Relaxed structures: β-Al0.75In0.25GaO3/β-Al1.25In0.25Ga0.5O3 on β-Ga2O3(−201)

Each layer is strained to the substrate's lattice, and an alloy is one ordered cell. In a superlattice, the layers' middles were held while the interfaces relaxed.

A superlattice of the two layers (Al24Ga18In6O72), relaxed in r2SCAN:
120
Lattice="14.7367 0 0 0 3.039 0 6.0049 0 27.8478" pbc="T T T"
In 5.012 0 0.014
O 10.765 1.52 0.936
O 3.091 0 1.039
O 13.033 0 0.956
O 8.392 0 1.212
O 0.792 1.52 1.24
O 5.787 1.52 1.19
Ga 14.676 0 1.81
Ga 7.498 1.52 1.766
Ga 11.04 1.52 2.787
Ga 3.361 0 2.896
O 10.174 0 3.352
O 2.509 1.52 3.488
O 7.358 1.52 3.622
O 14.904 0 3.68
O 12.627 1.52 3.701
O 4.995 0 3.75
In 8.499 0 4.666
Al 13.267 0 4.662
Al 1.112 1.52 4.663
Al 5.658 1.52 4.671
O 14.206 1.52 5.624
O 1.746 0 5.662
O 6.577 0 5.716
O 11.842 0 5.886
O 4.26 1.52 5.902
O 9.249 1.52 5.858
Ga 10.955 1.52 6.444
Ga 3.406 0 6.48
Ga 14.503 1.52 7.469
Ga 6.834 0 7.574
O 13.636 0 8.034
O 5.976 1.52 8.161
O 10.821 1.52 8.3
O 3.634 0 8.352
O 8.465 0 8.429
O 16.089 1.52 8.382
In 11.965 0 9.339
Al 16.733 0 9.336
Al 4.58 1.52 9.342
Al 9.126 1.52 9.349
O 5.213 0 10.339
O 2.933 1.52 10.301
O 10.046 0 10.385
O 12.705 1.52 10.541
O 15.301 0 10.567
O 7.725 1.52 10.571
Ga 14.412 1.52 11.126
Ga 6.877 0 11.156
Ga 3.228 1.52 12.147
Ga 10.306 0 12.24
O 17.097 0 12.714
O 9.446 1.52 12.809
O 7.114 0 13.025
O 4.824 1.52 13.05
O 14.263 1.52 12.985
O 11.917 0 13.136
Al 5.48 0 13.995
In 15.405 0 14.011
Al 8.078 1.52 14.021
Al 12.566 1.52 14.061
O 8.754 0 14.995
O 6.424 1.52 14.965
O 13.493 0 15.114
O 4.046 0 15.221
O 16.174 1.52 15.184
O 11.125 1.52 15.266
Al 10.356 0 15.78
Ga 17.881 1.52 15.754
Ga 6.672 1.52 16.811
Al 13.726 0 16.905
O 5.804 0 17.368
O 12.952 1.52 17.409
O 10.574 0 17.586
O 17.689 1.52 17.609
O 15.293 0 17.74
O 8.283 1.52 17.673
In 4.096 0 18.643
Al 8.951 0 18.6
Al 11.546 1.52 18.603
Al 15.985 1.52 18.652
O 12.217 0 19.576
O 9.896 1.52 19.56
O 16.921 0 19.72
O 7.509 0 19.829
O 4.889 1.52 19.799
O 14.571 1.52 19.885
Al 13.805 0 20.391
Ga 6.601 1.52 20.359
Ga 10.124 1.52 21.411
Al 17.166 0 21.511
O 9.256 0 21.968
O 16.398 1.52 22.018
O 14.021 0 22.195
O 6.402 1.52 22.214
O 18.737 0 22.343
O 11.734 1.52 22.275
Al 12.399 0 23.208
Al 14.992 1.52 23.207
In 7.544 0 23.252
Al 19.43 1.52 23.256
O 15.662 0 24.182
O 13.345 1.52 24.165
O 5.63 0 24.333
O 10.963 0 24.431
O 8.345 1.52 24.4
O 18.018 1.52 24.497
Al 17.247 0 24.998
Ga 10.058 1.52 24.959
Ga 13.576 1.52 26.015
Al 5.874 0 26.125
O 12.708 0 26.571
O 19.842 1.52 26.648
O 17.456 0 26.805
O 9.874 1.52 26.811
O 7.462 0 26.921
O 15.177 1.52 26.89
Al 15.829 0 27.833
Al 8.166 1.52 27.828
Al 18.409 1.52 27.809
